Relaxed structures: P63mc PbI2(0001) on R-3m KSmS2(10-14)

4 cells of PbI2(0001) on 2 of KSmS2(10-14), with [1-100] along [1-210]; the film is strained by +4.0% and −4.8% in the plane and +0.4% along its normal. The learned potential PET-MAD placed the film on the substrate, for up to three pairs of terminations. DFT then relaxed up to 6 Å on each side of the interface, with the rest of the substrate held and the rest of the film rigid, and the same atoms of each slab alone.

The interface (32 I, 14 K, 16 Pb, 28 S and 14 Sm atoms), relaxed in r2SCAN+rVV10:
104
Lattice="8.2287 0 0 0 8.6984 0 0 0 60.48" pbc="T T F"
K 0.004 5.795 7.145
K 4.119 5.795 7.145
S 2.059 8.332 7.122
S 6.173 8.332 7.122
Sm 0 1.358 7.494
Sm 4.115 1.358 7.494
S 2.057 3.274 7.469
S 6.171 3.274 7.469
S -0.001 1.486 10.126
S 4.114 1.486 10.126
Sm 2.057 3.388 10.209
Sm 6.171 3.388 10.209
K 2.057 7.685 10.199
K 6.171 7.685 10.199
S 4.113 5.24 10.39
S 8.227 5.24 10.39
S 2.057 3.343 12.973
S 6.171 3.343 12.973
K 0 0.914 13.138
K 4.114 0.914 13.138
Sm 0 5.263 13.138
Sm 4.114 5.263 13.138
S 2.057 7.184 13.304
S 6.171 7.184 13.304
S 0 5.289 15.957
S 4.114 5.289 15.957
K 2.057 2.86 16.123
K 6.171 2.86 16.123
Sm 2.057 7.209 16.123
Sm 6.171 7.209 16.123
S 0 0.431 16.289
S 4.114 0.431 16.289
S 2.057 7.235 18.942
S 6.171 7.235 18.942
Sm 0 0.457 19.108
Sm 4.114 0.457 19.108
K 0 4.806 19.108
K 4.114 4.806 19.108
S 2.057 2.377 19.273
S 6.171 2.377 19.273
S 4.112 0.46 21.924
S 8.227 0.464 21.933
Sm 2.056 2.356 22.101
Sm 6.168 2.356 22.101
K 2.048 6.747 22.083
K 6.176 6.748 22.086
S 4.112 4.306 22.196
S 8.226 4.297 22.208
S 2.069 2.463 24.904
S 6.152 2.462 24.901
Sm 4.11 4.421 24.9
Sm 8.226 4.406 24.915
K 8.226 0.018 25.141
K 4.111 8.662 25.08
S 2.04 6.216 25.208
S 6.178 6.213 25.216
I 0.004 3.076 28.335
I 4.104 0.876 28.449
I 4.105 5.195 28.4
I 8.218 7.395 28.458
Pb 6.762 0.865 30.306
Pb 2.624 3.078 30.279
Pb 6.731 5.184 30.274
Pb 2.609 7.398 30.305
I 1.192 0.864 32.184
I 5.27 3.052 32.186
I 1.169 5.21 32.186
I 5.333 7.401 32.161
I 3.769 0.873 35.491
I 7.883 3.047 35.491
I 3.769 5.222 35.491
I 7.883 7.396 35.491
Pb 1.105 0.876 37.38
Pb 5.219 3.05 37.38
Pb 1.105 5.225 37.38
Pb 5.219 7.399 37.38
I 6.657 0.873 39.271
I 2.543 3.047 39.271
I 6.657 5.222 39.271
I 2.543 7.397 39.271
I 3.951 0.873 42.577
I 8.065 3.048 42.577
I 3.951 5.222 42.577
I 8.065 7.397 42.577
Pb 6.612 0.873 44.467
Pb 2.498 3.047 44.467
Pb 6.612 5.222 44.467
Pb 2.498 7.397 44.467
I 1.06 0.873 46.358
I 5.174 3.047 46.358
I 1.06 5.222 46.358
I 5.174 7.396 46.358
I 3.668 0.873 49.679
I 7.783 3.048 49.679
I 3.668 5.222 49.679
I 7.783 7.397 49.679
Pb 1.016 0.876 51.562
Pb 5.131 3.05 51.562
Pb 1.016 5.225 51.562
Pb 5.131 7.4 51.562
I 6.587 0.871 53.455
I 2.472 3.045 53.455
I 6.587 5.22 53.455
I 2.472 7.394 53.455

The strained slab of P63mc PbI2(0001) alone (32 I and 16 Pb atoms), relaxed in r2SCAN+rVV10:
48
Lattice="8.2287 0 0 0 8.6984 0 0 0 38.4" pbc="T T F"
I 4.073 0.868 6.673
I 8.187 3.042 6.673
I 4.073 5.217 6.673
I 8.187 7.391 6.673
Pb 6.729 0.872 8.569
Pb 2.615 3.047 8.569
Pb 6.729 5.221 8.569
Pb 2.615 7.396 8.569
I 1.155 0.869 10.453
I 5.269 3.044 10.453
I 1.155 5.218 10.453
I 5.269 7.393 10.453
I 3.752 0.875 13.763
I 7.866 3.049 13.763
I 3.752 5.224 13.763
I 7.866 7.398 13.763
Pb 1.088 0.878 15.651
Pb 5.202 3.052 15.651
Pb 1.088 5.227 15.651
Pb 5.202 7.401 15.651
I 6.64 0.875 17.543
I 2.526 3.049 17.543
I 6.64 5.224 17.543
I 2.526 7.399 17.543
I 3.934 0.875 20.849
I 8.048 3.05 20.849
I 3.934 5.224 20.849
I 8.048 7.399 20.849
Pb 6.595 0.875 22.739
Pb 2.481 3.049 22.739
Pb 6.595 5.224 22.739
Pb 2.481 7.399 22.739
I 1.043 0.875 24.63
I 5.157 3.049 24.63
I 1.043 5.224 24.63
I 5.157 7.398 24.63
I 3.651 0.875 27.951
I 7.766 3.05 27.951
I 3.651 5.224 27.951
I 7.766 7.399 27.951
Pb 0.999 0.878 29.834
Pb 5.114 3.052 29.834
Pb 0.999 5.227 29.834
Pb 5.114 7.402 29.834
I 6.57 0.873 31.727
I 2.455 3.047 31.727
I 6.57 5.222 31.727
I 2.455 7.396 31.727
